Relaxed structures: Im-3m Mo(100) on P42/nmc ZrO2(001)

5 cells of Mo(100) on 4 of ZrO2(001), with [012] along [100]; the film is strained by +2.1% and +2.1% in the plane and −1.3% along its normal. The learned potential PET-MAD placed the film on the substrate, for up to three pairs of terminations. DFT then relaxed up to 6 Å on each side of the interface, with the rest of the substrate held and the rest of the film rigid, and the same atoms of each slab alone.

The interface (Mo40O56Zr28), relaxed in r2SCAN+rVV10:
124
Lattice="7.1917 0 0 0 7.1917 0 0 0 43.2" pbc="T T F"
O 1.779 0.008 6.604
O 5.375 0.008 6.604
O 1.779 3.603 6.604
O 5.375 3.603 6.604
Zr 1.781 1.804 7.552
Zr 5.377 1.804 7.552
Zr 1.781 5.4 7.552
Zr 5.377 5.4 7.552
O 3.58 1.808 8.489
O 7.176 1.808 8.489
O 3.58 5.404 8.489
O 7.176 5.404 8.489
O 1.781 0.009 9.221
O 5.377 0.009 9.221
O 1.781 3.605 9.221
O 5.377 3.605 9.221
Zr 3.577 0.001 10.192
Zr 7.173 0.001 10.192
Zr 3.577 3.597 10.192
Zr 7.173 3.597 10.192
O 3.589 1.799 11.197
O 7.185 1.799 11.197
O 3.589 5.395 11.197
O 7.185 5.395 11.197
O 1.796 0 11.802
O 5.392 0 11.802
O 1.796 3.596 11.802
O 5.392 3.596 11.802
Zr 1.798 1.798 12.811
Zr 5.394 1.798 12.811
Zr 1.798 5.394 12.811
Zr 5.394 5.394 12.811
O 0 1.798 13.852
O 3.596 1.798 13.852
O 0 5.394 13.852
O 3.596 5.394 13.852
O 1.798 0 14.371
O 5.394 0 14.371
O 1.798 3.596 14.371
O 5.394 3.596 14.371
Zr 0 0 15.412
Zr 3.596 0 15.412
Zr 0 3.596 15.412
Zr 3.596 3.596 15.412
O 0 1.798 16.453
O 3.596 1.798 16.453
O 0 5.394 16.453
O 3.596 5.394 16.453
O 1.798 0 16.971
O 5.394 0 16.971
O 1.798 3.596 16.971
O 5.394 3.596 16.971
Zr 1.798 1.798 18.012
Zr 5.394 1.798 18.012
Zr 1.798 5.394 18.012
Zr 5.394 5.394 18.012
O 0.002 1.764 18.985
O 0 5.434 19.003
O 3.582 1.849 19.086
O 3.603 5.354 19.067
O 5.325 0.047 19.633
O 1.766 3.634 19.632
O 5.396 3.582 19.566
O 1.827 7.182 19.579
Zr 0.023 0.008 20.533
Zr 3.627 3.615 20.572
Zr 7.17 3.64 20.627
Zr 3.569 0.05 20.731
O 7.155 1.786 21.477
O 6.713 5.464 21.453
O 3.222 1.909 21.72
O 3.486 5.349 21.71
O 5.233 3.51 22.275
O 1.596 7.092 22.255
O 4.992 0.141 22.389
O 1.343 3.738 22.378
Zr 1.261 1.821 23.129
Zr 5.431 5.402 23.116
Zr 4.697 1.893 23.444
Zr 1.971 5.391 23.399
O 6.641 1.63 24.039
O 0.038 5.646 24.037
O 2.85 1.286 24.367
O 3.821 5.815 24.376
Mo 2.329 2.653 25.915
Mo 4.36 4.451 25.903
Mo 3.338 7.15 25.932
Mo 6.334 1.467 26.04
Mo 0.368 5.683 26.037
Mo 1.167 0.636 27.396
Mo 4.181 2.099 27.432
Mo 6.947 3.559 27.39
Mo 2.518 5.014 27.434
Mo 5.53 6.48 27.39
Mo 1.903 2.824 28.992
Mo 4.8 4.292 28.988
Mo 3.35 7.152 29.035
Mo 6.232 1.395 29.061
Mo 0.465 5.72 29.059
Mo 1.204 0.676 30.511
Mo 4.079 2.13 30.514
Mo 6.946 3.558 30.502
Mo 2.62 4.982 30.514
Mo 5.492 6.437 30.51
Mo 6.226 1.4 32.115
Mo 1.911 2.838 32.115
Mo 4.787 4.276 32.115
Mo 0.472 5.715 32.115
Mo 3.349 7.153 32.115
Mo 1.194 0.684 33.624
Mo 4.07 2.122 33.624
Mo 6.947 3.56 33.624
Mo 2.632 4.999 33.624
Mo 5.509 6.437 33.624
Mo 6.228 1.401 35.264
Mo 1.913 2.84 35.264
Mo 4.79 4.278 35.264
Mo 0.475 5.716 35.264
Mo 3.352 7.154 35.264
Mo 1.198 0.684 36.564
Mo 4.075 2.123 36.564
Mo 6.951 3.561 36.564
Mo 2.636 4.999 36.564
Mo 5.513 6.438 36.564

The strained slab of Im-3m Mo(100) alone (Mo40), relaxed in r2SCAN+rVV10:
40
Lattice="7.1917 0 0 0 7.1917 0 0 0 24" pbc="T T F"
Mo 6.199 1.396 6.746
Mo 1.884 2.834 6.746
Mo 4.761 4.273 6.746
Mo 0.446 5.711 6.746
Mo 3.322 7.149 6.746
Mo 1.162 0.677 8.05
Mo 4.039 2.116 8.05
Mo 6.915 3.554 8.05
Mo 2.6 4.992 8.05
Mo 5.477 6.431 8.05
Mo 6.195 1.396 9.708
Mo 1.88 2.834 9.708
Mo 4.757 4.272 9.708
Mo 0.442 5.711 9.708
Mo 3.319 7.149 9.708
Mo 1.161 0.676 11.171
Mo 4.037 2.114 11.171
Mo 6.914 3.553 11.171
Mo 2.599 4.991 11.171
Mo 5.476 6.429 11.171
Mo 6.194 1.395 12.79
Mo 1.879 2.833 12.79
Mo 4.756 4.272 12.79
Mo 0.441 5.71 12.79
Mo 3.318 7.149 12.79
Mo 1.163 0.679 14.3
Mo 4.039 2.118 14.3
Mo 6.916 3.556 14.3
Mo 2.601 4.994 14.3
Mo 5.478 6.433 14.3
Mo 6.197 1.397 15.939
Mo 1.882 2.835 15.939
Mo 4.759 4.273 15.939
Mo 0.444 5.712 15.939
Mo 3.321 7.15 15.939
Mo 1.167 0.68 17.239
Mo 4.044 2.118 17.239
Mo 6.92 3.556 17.239
Mo 2.605 4.995 17.239
Mo 5.482 6.433 17.239
